Relaxed point defects in ZrN4TiZn2 (Pc)

Each is one defect in a periodic cell, named by the atoms that it adds and removes. Nearby atoms may have rearranged, and its site needn't be the most stable one. Unless it was free, the lattice is the bulk crystal's, which may come from another functional.

N in place of one Zr atom (N65Ti16Zn32Zr15, charge -3), loosely relaxed in r2SCAN:
128
Lattice="-10.4989 -6.528 0.0046 10.4989 -6.528 -0.0046 -0.0246 -6.528 11.3288" pbc="T T T"
Zr -0.075 -10.47 0.002
Zr 0.035 -4.111 0.018
N -6.973 -5.773 0.92
Zn -4.911 -5.723 0.922
Zn 5.574 -5.725 0.931
N -1.348 -2.407 0.94
N -1.381 -12.247 0.952
N -1.464 -9.125 1.043
Ti -4.913 -8.959 0.979
Ti 5.549 -8.96 0.952
N -6.849 -8.896 1.021
N 3.62 -8.91 0.983
N 3.542 -5.754 0.952
N -1.416 -5.599 1.017
Zn -2.301 -7.358 1.714
N -4.269 -7.411 1.818
N 6.18 -7.425 1.828
Zn -2.424 -10.654 1.941
N 0.944 -10.615 1.861
Zn 2.952 -10.599 1.902
N -9.469 -7.339 1.885
Ti -7.521 -7.329 1.899
Ti 2.979 -7.322 1.913
Zn 8.108 -7.346 1.881
Zn -2.399 -4.059 1.897
N 0.963 -4.077 1.914
Zn 2.966 -4.078 1.922
N -4.357 -4.008 1.94
N -4.37 -10.565 1.965
N 1.11 -7.354 2.054
Zr -0.007 -8.941 2.747
Zr -0.032 -5.761 2.689
Zr -0.057 -12.191 2.791
Zr -0.017 -2.48 2.825
N -6.968 -7.276 3.748
Zn -4.896 -7.339 3.735
N -1.379 -13.875 3.767
N -1.365 -10.656 3.804
N 3.635 -10.663 3.844
Ti -4.934 -10.626 3.82
Ti 5.567 -10.615 3.795
N -1.36 -7.357 3.776
N 3.541 -7.276 3.778
Zn 5.572 -7.336 3.755
N -1.361 -4.066 3.781
N -6.862 -10.668 3.87
N -4.307 -5.641 4.649
Zn -2.387 -12.26 4.727
N -4.314 -12.177 4.68
N 1.033 -12.242 4.693
Ti 2.983 -12.245 4.722
N -9.549 -8.986 4.707
Zn -7.54 -8.966 4.75
Zn -2.363 -8.994 4.685
N 0.934 -9.008 4.73
Zn 2.94 -8.959 4.746
Zn 8.122 -8.985 4.686
Zn -2.375 -5.739 4.672
N 1.032 -5.723 4.721
Ti 2.976 -5.726 4.739
N -4.315 -9.031 4.775
N 6.174 -9.03 4.765
Zr -0.016 -13.88 5.62
Zr -0.017 -7.389 5.617
Zr -0.007 -4.094 5.617
Zr -0.018 -10.606 5.694
N -1.376 -15.533 6.562
N -6.982 -12.307 6.599
Zn -4.93 -12.252 6.603
N -1.363 -12.289 6.627
N 3.53 -12.301 6.565
Zn 5.579 -12.263 6.571
Ti -4.906 -8.983 6.637
N -1.349 -9.008 6.614
Ti 5.575 -8.965 6.622
N -1.376 -5.749 6.594
N -6.835 -8.944 6.677
N 3.649 -8.905 6.679
Zn -2.383 -13.878 7.42
N 1.075 -13.92 7.421
N -4.297 -13.949 7.509
Ti 2.997 -13.882 7.531
Zn 8.112 -10.68 7.509
N -9.561 -10.639 7.539
N -4.314 -7.424 7.498
N 1.03 -7.369 7.547
Zn -2.345 -10.717 7.615
Zn -7.557 -10.616 7.602
N -4.308 -10.566 7.625
N 0.968 -10.649 7.557
Zn 2.973 -10.608 7.589
N 6.177 -10.557 7.563
Zn -2.379 -7.388 7.555
Ti 2.977 -7.335 7.57
Zr -0.111 -15.531 8.419
Zr 0.021 -9.046 8.518
Zr -0.032 -5.694 8.472
Zr 0.141 -12.335 8.657
N -1.395 -17.176 9.396
Zn 5.544 -13.873 9.415
N -6.977 -13.759 9.419
Zn -4.911 -13.841 9.433
N 3.475 -13.788 9.387
Ti 5.636 -10.591 9.449
N -1.388 -7.366 9.44
N -1.312 -10.677 9.456
Ti -4.94 -10.622 9.477
N 3.746 -10.576 9.484
N -1.38 -13.991 9.583
N -6.901 -10.616 9.555
N 0.117 -14.099 9.945
N -4.271 -12.154 10.331
N 6.158 -12.179 10.326
N 1.287 -11.804 10.289
Zn 2.819 -15.407 10.41
N 0.68 -15.29 10.448
Zn 8.093 -12.26 10.383
N -9.501 -12.185 10.385
Ti -7.557 -12.215 10.406
Ti 3.085 -12.165 10.4
N -4.333 -9.038 10.431
Zn -2.376 -9.005 10.392
N 0.942 -8.908 10.394
Zn 2.95 -8.946 10.4
N -4.326 -15.531 10.454
Zn -2.382 -15.477 10.541
Zn -2.322 -12.313 10.525
Zr -0.057 -7.35 11.301

N in place of one Zr atom (N65Ti16Zn32Zr15, charge -5), loosely relaxed in r2SCAN:
128
Lattice="-10.4989 -6.528 0.0046 10.4989 -6.528 -0.0046 -0.0246 -6.528 11.3288" pbc="T T T"
Zr -0.002 -4.142 0.013
N -6.975 -5.766 0.912
N 3.501 -5.757 0.929
Zn -4.916 -5.717 0.922
Zn 5.541 -5.721 0.922
N -1.382 -12.255 0.976
Ti 5.59 -8.95 0.973
N -6.847 -8.889 1.021
Ti -4.903 -8.95 0.972
N 3.678 -8.914 1.024
N -1.438 -5.59 1.015
N -1.372 -2.415 0.964
N -1.533 -9.094 1.086
Zn -2.326 -7.324 1.718
N -4.295 -7.402 1.838
N 6.184 -7.397 1.841
Zn -2.449 -10.645 1.913
N 0.943 -10.584 1.913
Zn 2.942 -10.598 1.901
N -9.467 -7.334 1.904
Ti -7.525 -7.319 1.899
Ti 2.96 -7.327 1.911
Zn 8.113 -7.334 1.888
N 0.945 -4.067 1.91
Zn 2.95 -4.069 1.914
Zn -2.401 -4.045 1.903
N -4.405 -10.566 1.967
N -4.356 -4.014 1.957
N 1.105 -7.319 2.097
Zr -0.055 -8.913 2.727
Zr -0.058 -5.745 2.72
Zr -0.065 -12.173 2.792
Zr -0.035 -2.467 2.839
N -1.393 -13.859 3.79
Ti -4.959 -10.607 3.817
N -1.376 -10.63 3.794
Ti 5.548 -10.61 3.801
N -6.981 -7.264 3.754
Zn -4.912 -7.319 3.751
N -1.391 -7.316 3.796
N 3.528 -7.268 3.773
Zn 5.558 -7.325 3.758
N -1.384 -4.044 3.779
N 3.616 -10.661 3.854
N -6.888 -10.644 3.869
N -4.333 -12.159 4.664
Zn -2.403 -12.226 4.72
N 1.024 -12.234 4.715
Ti 2.961 -12.242 4.736
Zn -2.37 -8.966 4.686
N 0.911 -8.972 4.727
Zn 2.904 -8.952 4.741
Zn 8.101 -8.968 4.708
N -9.569 -8.941 4.736
Zn -2.383 -5.696 4.703
N 1.009 -5.69 4.724
Ti 2.942 -5.712 4.727
N -4.322 -5.625 4.67
N -4.328 -9.013 4.776
N 6.148 -9.024 4.765
Zn -7.563 -8.946 4.77
Zr -0.028 -7.36 5.622
Zr -0.084 -13.88 5.68
Zr -0.02 -10.584 5.682
Zr -0.032 -4.046 5.69
N -1.389 -15.486 6.574
N -7.006 -12.308 6.572
N 3.509 -12.307 6.586
Zn -4.964 -12.224 6.579
N -1.397 -12.224 6.569
Zn 5.568 -12.24 6.594
Ti -4.914 -8.955 6.638
N -1.364 -8.961 6.606
Ti 5.532 -8.973 6.621
N -1.39 -5.701 6.615
N -6.849 -8.91 6.698
N 3.603 -8.932 6.679
N -4.413 -13.937 7.466
Zn -2.471 -13.842 7.501
N -9.548 -10.645 7.498
N -4.296 -7.404 7.492
N 1.032 -7.358 7.54
N 1.024 -13.855 7.553
Ti 2.963 -13.865 7.58
Zn -7.565 -10.612 7.586
N -4.295 -10.551 7.577
Zn -2.346 -10.636 7.551
N 0.922 -10.613 7.554
Zn 2.925 -10.627 7.614
Zn 8.13 -10.568 7.56
N 6.172 -10.544 7.602
Zn -2.363 -7.316 7.57
Ti 2.974 -7.339 7.564
Zr 0.005 -9.013 8.524
Zr 0.002 -5.628 8.493
Zr -0.055 -12.293 8.611
Zr -0.022 -15.451 8.656
N -1.545 -13.8 9.248
N -1.36 -17.154 9.424
Zn -4.921 -13.854 9.433
N -6.99 -13.8 9.424
N 3.562 -13.773 9.395
Zn 5.613 -13.83 9.418
N -6.717 -10.753 9.438
N -1.369 -10.593 9.447
Ti -4.832 -10.656 9.459
N 3.69 -10.631 9.518
Ti 5.613 -10.578 9.479
N -1.392 -7.338 9.458
N 1.394 -16.018 10.089
N 6.194 -12.146 10.345
N 1.124 -11.997 10.272
Zn 3.237 -15.522 10.368
N -9.467 -12.319 10.373
Ti -7.54 -12.227 10.379
N -4.254 -12.194 10.354
Ti 2.97 -12.215 10.391
Zn 8.127 -12.189 10.416
N -4.323 -9.019 10.443
Zn -2.368 -8.973 10.403
N 0.923 -8.956 10.409
Zn 2.93 -8.965 10.408
N -4.287 -15.529 10.457
Zn -2.266 -15.258 10.508
Zn -2.308 -12.374 10.485
N 0.46 -15.055 10.632
Zr -0.023 -16.947 11.31
Zr -0.054 -7.339 11.302

N in place of one Zr atom (N65Ti16Zn32Zr15, charge -2, atomic moments summing to 0.7 μB), loosely relaxed in r2SCAN:
128
Lattice="-10.4989 -6.528 0.0046 10.4989 -6.528 -0.0046 -0.0246 -6.528 11.3288" pbc="T T T"
Zr 0.011 -4.147 0.002
Zr -0.222 -10.567 0.076
N -6.972 -5.766 0.915
N 3.51 -5.766 0.924
Zn -4.909 -5.715 0.921
Zn 5.555 -5.718 0.924
N -1.371 -12.233 0.956
Ti 5.606 -8.951 0.978
N -6.853 -8.892 1.024
Ti -4.915 -8.947 0.976
N 3.673 -8.919 1.017
N -1.417 -5.604 1.012
N -1.351 -2.401 0.954
N -1.519 -9.111 1.052
Zn -2.325 -7.328 1.739
N 0.923 -10.599 1.849
N -4.287 -7.403 1.831
N 6.201 -7.397 1.837
Zn 2.944 -10.605 1.899
N -9.462 -7.335 1.896
Ti -7.512 -7.321 1.902
Ti 2.992 -7.328 1.919
Zn 8.124 -7.34 1.893
Zn -2.387 -4.052 1.896
N 0.956 -4.081 1.897
Zn 2.962 -4.075 1.91
N -4.402 -10.563 1.962
Zn -2.466 -10.632 1.989
N -4.337 -4.013 1.954
N 1.11 -7.361 2.054
Zr -0.036 -5.75 2.705
Zr -0.04 -12.195 2.813
Zr -0.026 -8.94 2.772
Zr -0.013 -2.483 2.825
Zn -4.904 -7.32 3.748
N -1.373 -13.859 3.79
N 3.624 -10.659 3.846
Ti -4.957 -10.607 3.818
N -1.373 -10.64 3.794
Ti 5.56 -10.612 3.799
N -6.975 -7.263 3.755
N -1.363 -7.335 3.778
N 3.535 -7.273 3.774
Zn 5.572 -7.327 3.756
N -1.357 -4.047 3.797
N -6.885 -10.651 3.866
N -4.339 -12.159 4.67
Zn -2.413 -12.229 4.729
N 1.031 -12.234 4.709
Ti 2.985 -12.239 4.732
N -9.557 -8.954 4.73
Zn -2.379 -8.968 4.682
N 0.921 -8.977 4.727
Zn 2.932 -8.959 4.744
Zn 8.108 -8.972 4.685
Zn -2.379 -5.711 4.675
N 1.035 -5.711 4.725
Ti 2.977 -5.714 4.733
N -4.314 -5.627 4.667
N -4.329 -9.015 4.777
N 6.162 -9.025 4.767
Zn -7.545 -8.949 4.755
Zr -0.038 -13.854 5.621
Zr -0.027 -7.363 5.633
Zr 0.016 -4.086 5.628
Zr -0.04 -10.579 5.681
N -1.389 -15.512 6.585
N -7.011 -12.293 6.593
N 3.496 -12.314 6.587
Zn 5.559 -12.253 6.583
Zn -4.966 -12.227 6.585
N -1.395 -12.242 6.58
Ti -4.92 -8.955 6.636
N -1.357 -8.974 6.601
Ti 5.544 -8.964 6.62
N -1.372 -5.712 6.608
N -6.86 -8.91 6.693
N 3.616 -8.92 6.68
N -4.384 -13.932 7.482
Zn -2.472 -13.761 7.51
Zn 8.071 -10.71 7.509
N 0.929 -10.616 7.549
N -4.291 -7.407 7.485
N 0.985 -13.919 7.559
Ti 2.948 -13.875 7.565
N -9.591 -10.56 7.576
Zn -7.57 -10.599 7.581
N -4.313 -10.551 7.594
Zn -2.366 -10.638 7.562
Zn 2.939 -10.618 7.603
N 6.15 -10.552 7.593
Zn -2.362 -7.354 7.552
N 1.034 -7.337 7.55
Ti 2.981 -7.334 7.567
Zr -0.294 -15.482 8.374
Zr 0.003 -9.012 8.51
Zr 0.008 -5.667 8.495
Zr -0.014 -12.272 8.573
N -1.468 -13.866 9.305
N -1.365 -17.117 9.438
N -6.998 -13.781 9.426
Zn -4.934 -13.85 9.43
N 3.549 -13.772 9.379
Zn 5.615 -13.824 9.397
N -1.353 -10.61 9.441
N -6.801 -10.703 9.484
Ti -4.869 -10.653 9.464
N 3.678 -10.619 9.512
Ti 5.597 -10.584 9.472
N -1.382 -7.332 9.451
N -4.251 -12.183 10.339
N 6.183 -12.149 10.338
N 1.13 -12.027 10.263
N 1.286 -15.661 10.366
Zn 3.348 -15.479 10.366
Zn 8.096 -12.272 10.378
N -9.494 -12.223 10.391
Ti -7.548 -12.227 10.4
Ti 2.994 -12.204 10.387
N -4.338 -9.026 10.435
Zn -2.376 -8.996 10.399
N 0.935 -8.955 10.392
Zn 2.942 -8.954 10.409
N -4.321 -15.526 10.451
Zn -2.361 -15.286 10.506
Zn -2.306 -12.366 10.48
N 0.58 -14.83 10.845
Zr -0.029 -7.372 11.3

N in place of one Zr atom (N65Ti16Zn32Zr15, charge -4, atomic moments summing to 0.7 μB), loosely relaxed in r2SCAN:
128
Lattice="-10.4989 -6.528 0.0046 10.4989 -6.528 -0.0046 -0.0246 -6.528 11.3288" pbc="T T T"
Zr -0.02 -10.466 0.04
Zr -0.004 -4.145 0.002
N -6.974 -5.767 0.914
N 3.501 -5.761 0.927
Zn -4.912 -5.719 0.922
Zn 5.543 -5.72 0.922
N -1.369 -12.244 0.972
Ti -4.906 -8.95 0.975
Ti 5.595 -8.952 0.975
N -6.849 -8.891 1.022
N 3.676 -8.916 1.016
N -1.433 -5.597 1.01
N -1.367 -2.413 0.961
N -1.524 -9.107 1.079
Zn -2.323 -7.331 1.722
N -4.29 -7.404 1.837
N 6.19 -7.397 1.838
Zn -2.453 -10.64 1.935
N 0.947 -10.59 1.908
Zn 2.951 -10.6 1.901
N -9.466 -7.337 1.904
Ti -7.521 -7.321 1.901
Ti 2.963 -7.329 1.911
Zn 8.118 -7.331 1.887
N 0.942 -4.075 1.901
Zn 2.95 -4.071 1.911
Zn -2.396 -4.049 1.9
N -4.405 -10.566 1.967
N -4.351 -4.015 1.955
N 1.099 -7.338 2.069
Zr -0.055 -8.92 2.745
Zr -0.054 -5.752 2.717
Zr -0.064 -12.185 2.802
Zr -0.027 -2.474 2.838
N -1.388 -13.856 3.79
Ti -4.961 -10.607 3.818
N -1.373 -10.633 3.799
Ti 5.553 -10.61 3.801
N -6.978 -7.262 3.754
Zn -4.908 -7.32 3.751
N -1.383 -7.325 3.794
N 3.529 -7.27 3.769
Zn 5.562 -7.328 3.757
N -1.376 -4.047 3.786
N 3.62 -10.66 3.852
N -6.89 -10.647 3.865
N -4.338 -12.16 4.665
Zn -2.41 -12.223 4.726
N 1.022 -12.233 4.717
Ti 2.965 -12.239 4.735
Zn -2.373 -8.968 4.693
N 0.913 -8.967 4.728
Zn 2.912 -8.953 4.741
Zn 8.108 -8.968 4.71
N -9.563 -8.945 4.733
Zn -2.38 -5.699 4.702
N 1.013 -5.69 4.722
Ti 2.949 -5.713 4.725
N -4.318 -5.625 4.67
N -4.328 -9.014 4.778
N 6.157 -9.024 4.767
Zn -7.556 -8.946 4.764
Zr -0.025 -7.354 5.627
Zr -0.078 -13.879 5.662
Zr -0.022 -10.579 5.684
Zr -0.02 -4.049 5.676
N -1.373 -15.486 6.59
N -7.013 -12.302 6.576
N 3.508 -12.305 6.586
Zn -4.97 -12.223 6.579
N -1.395 -12.225 6.57
Zn 5.569 -12.238 6.592
Ti -4.916 -8.954 6.638
N -1.361 -8.956 6.609
Ti 5.531 -8.973 6.62
N -1.387 -5.695 6.622
N -6.855 -8.907 6.696
N 3.602 -8.931 6.68
N -4.416 -13.935 7.466
Zn -2.481 -13.827 7.5
N -9.564 -10.617 7.525
Zn -2.355 -10.631 7.545
N -4.299 -7.403 7.492
N 1.017 -13.864 7.552
Ti 2.967 -13.863 7.574
Zn -7.568 -10.607 7.581
N -4.303 -10.551 7.581
N 0.92 -10.611 7.559
Zn 2.925 -10.624 7.611
Zn 8.126 -10.572 7.565
N 6.172 -10.543 7.603
Zn -2.367 -7.32 7.567
N 1.028 -7.342 7.551
Ti 2.975 -7.338 7.563
Zr 0.006 -9.009 8.527
Zr -0.015 -5.636 8.491
Zr -0.05 -15.433 8.578
Zr -0.061 -12.275 8.601
N -1.537 -13.821 9.247
N -1.344 -17.12 9.442
Zn -4.927 -13.856 9.431
N -6.995 -13.795 9.425
N 3.557 -13.776 9.393
Zn 5.616 -13.824 9.414
N -1.371 -10.596 9.439
N -6.743 -10.737 9.45
Ti -4.842 -10.657 9.46
N 3.681 -10.631 9.518
Ti 5.605 -10.581 9.477
N -1.391 -7.327 9.458
N 1.378 -15.966 10.13
N -4.255 -12.194 10.348
N 6.195 -12.144 10.345
N 1.115 -12.028 10.274
Zn 3.289 -15.514 10.359
N -9.478 -12.29 10.379
Ti -7.543 -12.23 10.387
Ti 2.97 -12.213 10.392
Zn 8.125 -12.186 10.411
N -4.33 -9.023 10.439
Zn -2.37 -8.974 10.397
N 0.924 -8.956 10.41
Zn 2.931 -8.962 10.41
N -4.297 -15.53 10.455
Zn -2.294 -15.281 10.502
Zn -2.309 -12.38 10.478
N 0.485 -15.073 10.624
Zr -0.05 -7.347 11.306

N in place of one Ti atom (N65Ti15Zn32Zr16, charge +1), loosely relaxed in r2SCAN:
128
Lattice="-10.4989 -6.528 0.0046 10.4989 -6.528 -0.0046 -0.0246 -6.528 11.3288" pbc="T T T"
Zr 0.021 -10.587 0.01
Zr -0.032 -4.069 0.016
Ti -4.918 -9.015 0.937
N -1.312 -8.987 0.939
Zn -4.962 -5.869 0.872
N -6.981 -5.832 0.905
N 3.53 -5.773 0.906
Zn 5.59 -5.742 0.912
N -1.352 -12.247 0.957
N -6.857 -8.935 1.011
N 3.674 -8.917 1.023
N -1.387 -5.717 0.975
N -1.402 -2.476 0.965
Ti 5.568 -9.024 1.082
Zn 3.031 -10.639 1.843
N -4.297 -7.47 1.823
N 6.168 -7.452 1.849
N -4.308 -10.576 1.928
Zn -2.365 -10.625 1.881
N 1.02 -10.614 1.903
N -9.47 -7.364 1.874
Ti -7.526 -7.38 1.894
Zn -2.37 -7.374 1.892
Zn 8.102 -7.352 1.896
N 1.054 -7.342 1.885
Ti 3.01 -7.32 1.888
N 0.942 -4.08 1.894
Zn 2.958 -4.095 1.913
Zn -2.426 -4.159 2.01
N -4.438 -4.202 2.289
Zr -0.011 -12.225 2.815
Zr 0.032 -9.008 2.833
Zr 0.005 -5.703 2.807
Zr -0.024 -2.471 2.85
N 5.443 -11.177 3.436
N 4.148 -10.947 3.595
Zn -4.96 -7.444 3.696
N 3.532 -7.229 3.73
N -1.328 -13.849 3.78
N -6.857 -10.649 3.849
Ti -4.918 -10.606 3.79
N -1.312 -10.604 3.764
N -6.985 -7.311 3.773
N -1.376 -7.326 3.782
Zn 5.601 -7.343 3.81
N -1.347 -4.069 3.786
N -4.423 -5.458 4.324
Zn -2.441 -5.628 4.608
Zn -2.381 -12.257 4.725
Ti 3.047 -12.267 4.699
N 1.094 -12.211 4.694
N -4.298 -12.11 4.673
N -9.553 -8.973 4.729
Zn -2.369 -8.98 4.696
N 0.984 -8.964 4.722
Zn 8.079 -8.97 4.713
N 1.026 -5.707 4.718
Ti 2.987 -5.68 4.733
Zn -7.547 -8.994 4.788
N -4.312 -9.002 4.769
N 6.217 -8.839 4.895
Zn 2.935 -8.722 4.851
Zr -0.021 -13.889 5.65
Zr -0.075 -7.349 5.65
Zr 0.02 -10.589 5.675
Zr -0.012 -4.054 5.678
N 3.536 -12.293 6.524
Zn 5.561 -12.185 6.537
N -1.302 -15.484 6.615
N -6.984 -12.303 6.582
Zn -4.909 -12.243 6.602
N -1.344 -12.234 6.605
Ti -4.922 -8.953 6.63
N -1.348 -8.971 6.591
Ti 5.601 -8.926 6.595
N -1.409 -5.709 6.574
N -6.859 -8.916 6.705
N 3.61 -8.902 6.668
N -4.336 -7.365 7.445
N -4.31 -13.893 7.548
Zn -2.398 -13.867 7.538
N 1.051 -13.862 7.547
Zn -2.385 -10.613 7.533
Zn 8.119 -10.605 7.516
N 1.008 -7.345 7.541
Ti 3.001 -13.854 7.553
N -9.555 -10.626 7.571
Zn -7.531 -10.622 7.597
N 0.941 -10.604 7.569
Zn 2.954 -10.59 7.563
N 6.189 -10.578 7.564
N -4.326 -10.515 7.634
Zn -2.41 -7.328 7.553
Ti 2.973 -7.331 7.564
Zr 0.007 -15.518 8.496
Zr -0.04 -12.219 8.48
Zr -0.028 -8.99 8.512
Zr -0.051 -5.699 8.479
N -1.338 -17.135 9.433
Zn -4.933 -13.866 9.42
Zn 5.57 -13.866 9.417
N -7 -13.815 9.422
N 3.513 -13.797 9.402
N -1.373 -10.61 9.433
Ti 5.576 -10.629 9.42
N -1.403 -7.343 9.449
N -1.356 -13.867 9.455
N -6.867 -10.673 9.532
N 3.635 -10.671 9.489
Ti -4.937 -10.609 9.492
N 6.171 -12.174 10.317
N -4.328 -15.577 10.421
Zn -2.385 -15.505 10.353
N 0.954 -15.496 10.406
Zn 2.977 -15.482 10.404
Ti -7.537 -12.262 10.382
Zn -2.397 -12.255 10.387
N -9.495 -12.25 10.378
N -4.32 -12.154 10.367
N 1.014 -12.226 10.385
Ti 2.974 -12.235 10.382
Zn 8.094 -12.224 10.382
Zn -2.431 -8.975 10.399
N 0.909 -8.976 10.407
Zn 2.934 -8.984 10.399
N -4.378 -9.043 10.536
Zr -0.042 -13.887 11.303
Zr -0.074 -7.359 11.302

N in place of one Ti atom (N65Ti15Zn32Zr16, charge +3), loosely relaxed in r2SCAN:
128
Lattice="-10.4989 -6.528 0.0046 10.4989 -6.528 -0.0046 -0.0246 -6.528 11.3288" pbc="T T T"
Zr 0.025 -10.588 0.011
Zr -0.025 -4.06 0.019
Zn -4.957 -5.871 0.844
Ti -4.914 -9.011 0.929
N -1.322 -8.989 0.941
N -6.972 -5.82 0.886
N 3.531 -5.78 0.911
Zn 5.586 -5.748 0.912
N -1.347 -12.246 0.959
N -6.843 -8.933 1.006
N 3.677 -8.911 1.022
N -1.391 -5.71 0.974
N -1.399 -2.475 0.967
Ti 5.563 -9.022 1.081
Zn 3.027 -10.635 1.84
N -4.302 -7.464 1.814
N -4.313 -10.577 1.928
Zn -2.364 -10.632 1.885
N 1.019 -10.613 1.906
N -9.454 -7.358 1.876
Ti -7.513 -7.37 1.885
Zn -2.372 -7.372 1.893
N 6.179 -7.446 1.866
Zn 8.118 -7.356 1.895
N 1.045 -7.337 1.885
Ti 2.998 -7.321 1.888
N 0.944 -4.084 1.901
Zn 2.959 -4.093 1.907
Zn -2.421 -4.15 2.006
N -4.435 -4.184 2.292
Zr -0.007 -12.227 2.816
Zr 0.021 -9.012 2.829
Zr -0.002 -5.71 2.804
Zr -0.002 -2.462 2.839
N 5.447 -11.157 3.44
N 4.154 -10.914 3.607
Zn -4.96 -7.435 3.692
N 3.536 -7.231 3.739
N -1.331 -13.849 3.787
N -6.847 -10.65 3.845
Ti -4.919 -10.598 3.776
N -1.316 -10.606 3.766
N -6.979 -7.296 3.769
N -1.387 -7.318 3.782
Zn 5.578 -7.285 3.776
N -1.37 -4.041 3.796
N -4.416 -5.433 4.337
Zn -2.437 -5.631 4.609
Ti 3.044 -12.258 4.699
Zn -2.36 -12.249 4.74
N 1.093 -12.214 4.702
N -4.287 -12.131 4.695
N -9.548 -8.973 4.73
Zn -2.371 -8.98 4.692
N 0.968 -8.964 4.726
Zn 8.148 -8.977 4.715
N 1.02 -5.704 4.715
Ti 2.974 -5.674 4.729
Zn -7.543 -8.986 4.778
N -4.319 -9.011 4.752
Zn 2.901 -8.721 4.838
N 6.301 -8.629 4.973
Zr -0.095 -7.345 5.649
Zr -0.002 -13.886 5.654
Zr 0.013 -10.588 5.677
Zr -0.004 -4.054 5.686
N 3.536 -12.304 6.523
Zn 5.548 -12.215 6.537
N -1.32 -15.486 6.618
N -6.985 -12.314 6.58
Zn -4.936 -12.22 6.61
N -1.361 -12.247 6.617
Ti -4.928 -8.959 6.622
N -1.356 -8.973 6.588
N -1.419 -5.706 6.576
Ti 5.522 -9.013 6.652
N -6.856 -8.923 6.699
N 3.598 -8.932 6.661
N -4.285 -13.939 7.414
N -4.336 -7.377 7.449
Zn -2.382 -10.614 7.539
Zn 8.125 -10.602 7.527
N 0.999 -7.344 7.54
Ti 2.942 -7.334 7.549
Zn -2.363 -13.879 7.602
N 1.052 -13.867 7.554
Ti 3.001 -13.865 7.556
N -9.556 -10.627 7.572
Zn -7.543 -10.621 7.589
N 0.942 -10.606 7.566
Zn 2.941 -10.631 7.574
N 6.182 -10.596 7.556
N -4.331 -10.536 7.616
Zn -2.411 -7.331 7.556
Zr 0.016 -15.526 8.503
Zr -0.029 -12.212 8.483
Zr -0.034 -8.998 8.517
Zr -0.063 -5.694 8.484
N -1.348 -17.137 9.436
Zn 5.568 -13.876 9.419
N -6.97 -13.824 9.384
N 3.516 -13.801 9.404
Ti 5.573 -10.655 9.434
N -1.372 -10.607 9.436
Zn -4.939 -13.875 9.451
N -1.374 -13.869 9.452
N -6.868 -10.675 9.527
N 3.642 -10.681 9.493
Ti -4.944 -10.604 9.477
N -1.396 -7.346 9.451
N -4.315 -12.179 10.315
N 6.176 -12.186 10.325
N -4.331 -15.569 10.386
Zn -2.381 -15.521 10.378
N 0.952 -15.492 10.407
Zn 2.972 -15.482 10.403
N -9.49 -12.253 10.375
Ti -7.539 -12.262 10.367
Zn -2.387 -12.226 10.4
N 1.011 -12.228 10.39
Ti 2.97 -12.245 10.387
Zn 8.101 -12.235 10.389
Zn -2.428 -8.972 10.403
N 0.922 -8.972 10.403
Zn 2.937 -8.99 10.396
N -4.376 -9.058 10.54
Zr -0.05 -13.89 11.304
Zr -0.068 -7.366 11.312
